Relaxed structures from a DFT study of NbCl5 adsorbed on Ru(0001), with a full layer of H in fcc hollows

They can include metastable forms and reference structures, such as a clean host or a free molecule. Learned potentials proposed many of the starting structures, and made any amorphous part.

A slab (Cl5H16NbRu64), relaxed in r2SCAN+rVV10 with the first 32 atoms held:
86
Lattice="10.788 0 0 -5.394 9.3427 0 0 0 28" pbc="T T F"
Ru 0 1.557 5
Ru 2.697 1.557 5
Ru 5.394 1.557 5
Ru 8.091 1.557 5
Ru -1.349 3.893 5
Ru 1.349 3.893 5
Ru 4.045 3.893 5
Ru 6.743 3.893 5
Ru -2.697 6.229 5
Ru 0 6.229 5
Ru 2.697 6.229 5
Ru 5.394 6.229 5
Ru -4.045 8.564 5
Ru -1.349 8.564 5
Ru 1.349 8.564 5
Ru 4.045 8.564 5
Ru 1.349 0.779 7.126
Ru 4.045 0.779 7.126
Ru 6.743 0.779 7.126
Ru 9.44 0.779 7.126
Ru 0 3.114 7.126
Ru 2.697 3.114 7.126
Ru 5.394 3.114 7.126
Ru 8.091 3.114 7.126
Ru -1.349 5.45 7.126
Ru 1.349 5.45 7.126
Ru 4.045 5.45 7.126
Ru 6.743 5.45 7.126
Ru -2.697 7.786 7.126
Ru 0 7.786 7.126
Ru 2.697 7.786 7.126
Ru 5.394 7.786 7.126
Ru 0.005 1.554 9.229
Ru 2.702 1.555 9.233
Ru 5.398 1.554 9.234
Ru 8.097 1.555 9.232
Ru -1.344 3.89 9.233
Ru 1.354 3.891 9.229
Ru 4.051 3.89 9.232
Ru 6.747 3.89 9.235
Ru -2.692 6.226 9.235
Ru 0.005 6.225 9.231
Ru 2.702 6.227 9.234
Ru 5.399 6.225 9.227
Ru -4.04 8.561 9.232
Ru -1.344 8.562 9.234
Ru 1.354 8.561 9.231
Ru 4.05 8.561 9.234
Ru 1.358 0.774 11.335
Ru 4.052 0.775 11.34
Ru 6.751 0.774 11.337
Ru 9.445 0.772 11.335
Ru 0.005 3.111 11.34
Ru 2.706 3.109 11.335
Ru 5.4 3.11 11.339
Ru 8.098 3.11 11.336
Ru -1.341 5.446 11.336
Ru 1.357 5.448 11.335
Ru 4.054 5.446 11.337
Ru 6.749 5.446 11.339
Ru -2.69 7.783 11.339
Ru 0.009 7.781 11.337
Ru 2.703 7.782 11.34
Ru 5.402 7.78 11.337
H 8.101 -0.001 12.378
H -1.313 2.335 12.365
H 1.348 2.335 12.366
H 4.055 2.33 12.377
H 6.737 2.322 12.363
H 0.02 4.642 12.365
H 2.715 4.672 12.362
H 5.404 4.664 12.377
H 8.088 4.674 12.366
H -4.034 7.002 12.377
H -1.339 7.018 12.364
H 1.354 6.999 12.378
H 4.056 7.002 12.374
H -5.385 9.326 12.361
H -2.688 9.337 12.377
H 0.011 9.336 12.373
Cl 0.012 1.221 15.117
Cl 8.062 2.848 15.06
Cl 1.636 3.964 15.116
Cl -1.107 5.584 15.062
Nb -0.551 3.407 15.634
Cl -0.586 3.426 17.872

A slab (Cl5H16NbRu64), relaxed in r2SCAN+rVV10 with the first 32 atoms held:
86
Lattice="10.788 0 0 -5.394 9.3427 0 0 0 28" pbc="T T F"
Ru 0 1.557 5
Ru 2.697 1.557 5
Ru 5.394 1.557 5
Ru 8.091 1.557 5
Ru -1.349 3.893 5
Ru 1.349 3.893 5
Ru 4.045 3.893 5
Ru 6.743 3.893 5
Ru -2.697 6.229 5
Ru 0 6.229 5
Ru 2.697 6.229 5
Ru 5.394 6.229 5
Ru -4.045 8.564 5
Ru -1.349 8.564 5
Ru 1.349 8.564 5
Ru 4.045 8.564 5
Ru 1.349 0.779 7.126
Ru 4.045 0.779 7.126
Ru 6.743 0.779 7.126
Ru 9.44 0.779 7.126
Ru 0 3.114 7.126
Ru 2.697 3.114 7.126
Ru 5.394 3.114 7.126
Ru 8.091 3.114 7.126
Ru -1.349 5.45 7.126
Ru 1.349 5.45 7.126
Ru 4.045 5.45 7.126
Ru 6.743 5.45 7.126
Ru -2.697 7.786 7.126
Ru 0 7.786 7.126
Ru 2.697 7.786 7.126
Ru 5.394 7.786 7.126
Ru 0.005 1.555 9.23
Ru 2.703 1.555 9.23
Ru 5.399 1.554 9.234
Ru 8.096 1.554 9.234
Ru -1.344 3.89 9.232
Ru 1.353 3.889 9.232
Ru 4.051 3.89 9.231
Ru 6.748 3.89 9.227
Ru -2.692 6.226 9.235
Ru 0.006 6.226 9.233
Ru 2.702 6.225 9.234
Ru 5.398 6.226 9.235
Ru -4.04 8.561 9.233
Ru -1.344 8.562 9.233
Ru 1.354 8.562 9.231
Ru 4.051 8.562 9.231
Ru 1.356 0.771 11.341
Ru 4.056 0.774 11.335
Ru 6.75 0.772 11.339
Ru 9.445 0.773 11.335
Ru 0.008 3.113 11.335
Ru 2.704 3.112 11.335
Ru 5.402 3.112 11.337
Ru 8.097 3.111 11.337
Ru -1.34 5.444 11.339
Ru 1.356 5.444 11.339
Ru 4.052 5.444 11.339
Ru 6.75 5.445 11.339
Ru -2.69 7.781 11.336
Ru 0.008 7.782 11.338
Ru 2.704 7.783 11.337
Ru 5.402 7.781 11.335
H 0.025 0.017 12.365
H 2.691 0.013 12.365
H 1.362 2.319 12.366
H 4.064 2.338 12.361
H 6.751 2.33 12.373
H 9.439 2.333 12.361
H -2.685 4.668 12.377
H 0.01 4.666 12.377
H 2.707 4.665 12.377
H 5.403 4.667 12.377
H -1.324 6.993 12.364
H 1.359 7.002 12.373
H 4.042 6.992 12.363
H 6.748 6.985 12.366
H 0.007 9.335 12.378
H 2.711 9.336 12.378
Cl 3.067 1.581 15.118
Cl -0.113 1.817 15.12
Cl -2.569 7.749 15.057
Cl 5.048 7.982 15.076
Nb 1.359 0.106 15.638
Cl 1.365 0.068 17.877

A slab (Cl5H16NbRu64), relaxed in r2SCAN+rVV10 with the first 32 atoms held:
86
Lattice="10.788 0 0 -5.394 9.3427 0 0 0 28" pbc="T T F"
Ru 0 1.557 5
Ru 2.697 1.557 5
Ru 5.394 1.557 5
Ru 8.091 1.557 5
Ru -1.349 3.893 5
Ru 1.349 3.893 5
Ru 4.045 3.893 5
Ru 6.743 3.893 5
Ru -2.697 6.229 5
Ru 0 6.229 5
Ru 2.697 6.229 5
Ru 5.394 6.229 5
Ru -4.045 8.564 5
Ru -1.349 8.564 5
Ru 1.349 8.564 5
Ru 4.045 8.564 5
Ru 1.349 0.779 7.126
Ru 4.045 0.779 7.126
Ru 6.743 0.779 7.126
Ru 9.44 0.779 7.126
Ru 0 3.114 7.126
Ru 2.697 3.114 7.126
Ru 5.394 3.114 7.126
Ru 8.091 3.114 7.126
Ru -1.349 5.45 7.126
Ru 1.349 5.45 7.126
Ru 4.045 5.45 7.126
Ru 6.743 5.45 7.126
Ru -2.697 7.786 7.126
Ru 0 7.786 7.126
Ru 2.697 7.786 7.126
Ru 5.394 7.786 7.126
Ru 0.006 1.555 9.229
Ru 2.702 1.555 9.232
Ru 5.399 1.554 9.235
Ru 8.096 1.555 9.233
Ru -1.344 3.889 9.231
Ru 1.353 3.891 9.234
Ru 4.051 3.89 9.227
Ru 6.748 3.89 9.235
Ru -2.692 6.227 9.234
Ru 0.006 6.225 9.231
Ru 2.701 6.226 9.234
Ru 5.399 6.225 9.231
Ru -4.041 8.562 9.232
Ru -1.344 8.561 9.234
Ru 1.354 8.562 9.232
Ru 4.05 8.561 9.229
Ru 1.357 0.773 11.335
Ru 4.051 0.775 11.339
Ru 6.75 0.775 11.336
Ru 9.444 0.776 11.34
Ru 0.008 3.113 11.335
Ru 2.706 3.11 11.337
Ru 5.4 3.111 11.339
Ru 8.098 3.11 11.336
Ru -1.34 5.445 11.337
Ru 1.355 5.447 11.34
Ru 4.053 5.445 11.337
Ru 6.749 5.447 11.339
Ru -2.691 7.782 11.34
Ru 0.009 7.781 11.337
Ru 2.703 7.78 11.335
Ru 5.403 7.781 11.335
H 8.126 -0.001 12.365
H -1.329 2.306 12.365
H 1.367 2.337 12.362
H 4.056 2.328 12.377
H 6.739 2.339 12.366
H -2.688 4.683 12.363
H 0.006 4.663 12.378
H 2.707 4.666 12.374
H 5.406 4.667 12.377
H -4.037 7.002 12.377
H -1.338 7.001 12.373
H 1.359 7.006 12.378
H 4.055 6.991 12.361
H -2.687 9.338 12.377
H -0.005 9.329 12.363
H 5.393 9.342 12.366
Cl 6.702 0.55 15.058
Cl 0.283 1.64 15.116
Cl 8.337 3.276 15.061
Cl 4.036 8.25 15.115
Nb 8.88 1.095 15.633
Cl 8.844 1.114 17.871

A slab (Cl5H16NbRu64), relaxed in r2SCAN+rVV10 with the first 32 atoms held:
86
Lattice="10.788 0 0 -5.394 9.3427 0 0 0 28" pbc="T T F"
Ru 0 1.557 5
Ru 2.697 1.557 5
Ru 5.394 1.557 5
Ru 8.091 1.557 5
Ru -1.349 3.893 5
Ru 1.349 3.893 5
Ru 4.045 3.893 5
Ru 6.743 3.893 5
Ru -2.697 6.229 5
Ru 0 6.229 5
Ru 2.697 6.229 5
Ru 5.394 6.229 5
Ru -4.045 8.564 5
Ru -1.349 8.564 5
Ru 1.349 8.564 5
Ru 4.045 8.564 5
Ru 1.349 0.779 7.126
Ru 4.045 0.779 7.126
Ru 6.743 0.779 7.126
Ru 9.44 0.779 7.126
Ru 0 3.114 7.126
Ru 2.697 3.114 7.126
Ru 5.394 3.114 7.126
Ru 8.091 3.114 7.126
Ru -1.349 5.45 7.126
Ru 1.349 5.45 7.126
Ru 4.045 5.45 7.126
Ru 6.743 5.45 7.126
Ru -2.697 7.786 7.126
Ru 0 7.786 7.126
Ru 2.697 7.786 7.126
Ru 5.394 7.786 7.126
Ru 0.005 1.555 9.235
Ru 2.702 1.555 9.234
Ru 5.399 1.555 9.23
Ru 8.095 1.555 9.231
Ru -1.343 3.89 9.234
Ru 1.354 3.89 9.234
Ru 4.05 3.89 9.232
Ru 6.747 3.891 9.233
Ru -2.693 6.225 9.23
Ru 0.005 6.226 9.233
Ru 2.703 6.225 9.229
Ru 5.399 6.226 9.233
Ru -4.041 8.561 9.232
Ru -1.343 8.561 9.233
Ru 1.354 8.561 9.232
Ru 4.051 8.561 9.232
Ru 1.355 0.776 11.336
Ru 4.055 0.775 11.337
Ru 6.747 0.775 11.335
Ru 9.449 0.774 11.336
Ru 0.008 3.109 11.339
Ru 2.705 3.11 11.34
Ru 5.401 3.109 11.338
Ru 8.099 3.111 11.338
Ru -1.343 5.447 11.337
Ru 1.358 5.447 11.337
Ru 4.051 5.446 11.338
Ru 6.752 5.446 11.338
Ru -2.69 7.78 11.336
Ru 0.008 7.781 11.338
Ru 2.705 7.78 11.337
Ru 5.401 7.781 11.338
H 1.372 2.331 12.368
H 4.054 2.329 12.376
H 6.751 2.33 12.372
H 9.44 2.325 12.364
H -2.684 4.663 12.377
H 0.01 4.689 12.358
H 2.703 4.664 12.376
H 5.404 4.665 12.372
H -4.036 7.006 12.376
H -1.339 7.002 12.374
H 1.36 7.002 12.375
H 4.056 7.003 12.375
H -2.673 9.329 12.36
H 0.011 9.338 12.375
H 2.702 9.33 12.36
H 5.39 9.333 12.367
Cl 0.08 3.358 15.005
Cl 1.494 0.441 15.061
Cl 8.382 1.276 15.107
Nb -0.345 1.328 16.079
Cl 4.622 8.611 17.068
Cl -0.111 2.313 18.107

A slab (Cl5H16NbRu64), relaxed in rev-vdW-DF2 with the first 32 atoms held:
86
Lattice="10.8452 0 0 -5.4226 9.3922 0 0 0 28.1484" pbc="T T F"
Ru 0 1.565 5.027
Ru 2.711 1.565 5.027
Ru 5.423 1.565 5.027
Ru 8.134 1.565 5.027
Ru -1.356 3.914 5.027
Ru 1.356 3.914 5.027
Ru 4.066 3.914 5.027
Ru 6.779 3.914 5.027
Ru -2.711 6.262 5.027
Ru 0 6.262 5.027
Ru 2.711 6.262 5.027
Ru 5.423 6.262 5.027
Ru -4.066 8.609 5.027
Ru -1.356 8.609 5.027
Ru 1.356 8.609 5.027
Ru 4.066 8.609 5.027
Ru 1.356 0.783 7.164
Ru 4.066 0.783 7.164
Ru 6.779 0.783 7.164
Ru 9.49 0.783 7.164
Ru 0 3.131 7.164
Ru 2.711 3.131 7.164
Ru 5.423 3.131 7.164
Ru 8.134 3.131 7.164
Ru -1.356 5.479 7.164
Ru 1.356 5.479 7.164
Ru 4.066 5.479 7.164
Ru 6.779 5.479 7.164
Ru -2.711 7.827 7.164
Ru 0 7.827 7.164
Ru 2.711 7.827 7.164
Ru 5.423 7.827 7.164
Ru 0.006 1.563 9.278
Ru 2.717 1.563 9.28
Ru 5.427 1.562 9.283
Ru 8.139 1.563 9.28
Ru -1.351 3.91 9.28
Ru 1.361 3.912 9.282
Ru 4.072 3.91 9.277
Ru 6.784 3.911 9.283
Ru -2.707 6.26 9.282
Ru 0.006 6.258 9.28
Ru 2.716 6.258 9.282
Ru 5.428 6.258 9.28
Ru -4.062 8.607 9.281
Ru -1.351 8.607 9.282
Ru 1.361 8.607 9.28
Ru 4.072 8.606 9.278
Ru 1.363 0.778 11.394
Ru 4.073 0.779 11.398
Ru 6.785 0.779 11.394
Ru 9.495 0.78 11.397
Ru 0.008 3.129 11.393
Ru 2.719 3.127 11.396
Ru 5.429 3.127 11.398
Ru 8.14 3.127 11.394
Ru -1.348 5.475 11.396
Ru 1.361 5.476 11.398
Ru 4.074 5.474 11.396
Ru 6.785 5.476 11.398
Ru -2.705 7.823 11.399
Ru 0.008 7.823 11.396
Ru 2.717 7.822 11.393
Ru 5.431 7.823 11.394
H 0 -0.001 12.435
H -1.339 2.324 12.434
H 1.37 2.348 12.432
H 4.076 2.341 12.444
H 6.778 2.349 12.437
H -2.703 4.702 12.435
H 0.005 4.688 12.445
H 2.72 4.691 12.442
H 5.433 4.692 12.444
H -4.059 7.04 12.444
H -1.346 7.038 12.441
H 1.365 7.044 12.445
H 4.075 7.032 12.432
H -2.703 9.388 12.444
H 0 9.381 12.435
H 2.741 9.39 12.434
Cl 6.799 0.511 15.169
Cl 0.319 1.644 15.224
Cl 8.411 3.257 15.172
Cl 4.125 8.284 15.224
Nb 8.975 1.079 15.757
Cl 8.941 1.097 18.004

A slab (Cl5H16NbRu64), relaxed in vdW-DF2 with the first 32 atoms held:
86
Lattice="11.1785 0 0 -5.5893 9.6809 0 0 0 29.0136" pbc="T T F"
Ru 0 1.613 5.181
Ru 2.795 1.613 5.181
Ru 5.589 1.613 5.181
Ru 8.384 1.613 5.181
Ru -1.398 4.034 5.181
Ru 1.398 4.034 5.181
Ru 4.191 4.034 5.181
Ru 6.987 4.034 5.181
Ru -2.795 6.455 5.181
Ru 0 6.455 5.181
Ru 2.795 6.455 5.181
Ru 5.589 6.455 5.181
Ru -4.191 8.874 5.181
Ru -1.398 8.874 5.181
Ru 1.398 8.874 5.181
Ru 4.191 8.874 5.181
Ru 1.398 0.807 7.384
Ru 4.191 0.807 7.384
Ru 6.987 0.807 7.384
Ru 9.782 0.807 7.384
Ru 0 3.227 7.384
Ru 2.795 3.227 7.384
Ru 5.589 3.227 7.384
Ru 8.384 3.227 7.384
Ru -1.398 5.647 7.384
Ru 1.398 5.647 7.384
Ru 4.191 5.647 7.384
Ru 6.987 5.647 7.384
Ru -2.795 8.068 7.384
Ru 0 8.068 7.384
Ru 2.795 8.068 7.384
Ru 5.589 8.068 7.384
Ru 0.006 1.611 9.564
Ru 2.801 1.611 9.566
Ru 5.594 1.61 9.567
Ru 8.389 1.611 9.565
Ru -1.391 4.031 9.565
Ru 1.403 4.031 9.568
Ru 4.197 4.031 9.564
Ru 6.991 4.031 9.566
Ru -2.789 6.452 9.567
Ru 0.006 6.451 9.565
Ru 2.8 6.45 9.567
Ru 5.595 6.451 9.566
Ru -4.186 8.871 9.566
Ru -1.392 8.871 9.567
Ru 1.403 8.871 9.566
Ru 4.197 8.87 9.563
Ru 1.404 0.803 11.746
Ru 4.198 0.804 11.749
Ru 6.993 0.803 11.744
Ru 9.786 0.805 11.743
Ru 0.007 3.225 11.744
Ru 2.802 3.223 11.748
Ru 5.594 3.224 11.748
Ru 8.39 3.223 11.743
Ru -1.39 5.643 11.747
Ru 1.402 5.645 11.749
Ru 4.199 5.644 11.748
Ru 6.992 5.645 11.748
Ru -2.789 8.064 11.749
Ru 0.007 8.063 11.748
Ru 2.8 8.063 11.745
Ru 5.596 8.064 11.745
H 0.003 0.001 12.763
H 1.409 2.417 12.763
H 4.199 2.416 12.772
H 6.986 2.424 12.76
H 9.784 2.402 12.763
H -2.788 4.846 12.76
H 0.004 4.837 12.772
H 2.8 4.837 12.77
H 5.596 4.837 12.772
H -4.186 7.258 12.772
H -1.391 7.257 12.77
H 1.404 7.26 12.772
H 4.197 7.255 12.766
H -2.79 9.678 12.771
H -0.001 9.673 12.764
H 2.811 9.679 12.759
Cl 6.921 0.768 15.699
Cl 0.11 2.174 15.746
Cl 8.399 3.655 15.713
Cl 4.218 8.965 15.746
Nb 9.099 1.472 16.311
Cl 9.071 1.482 18.596
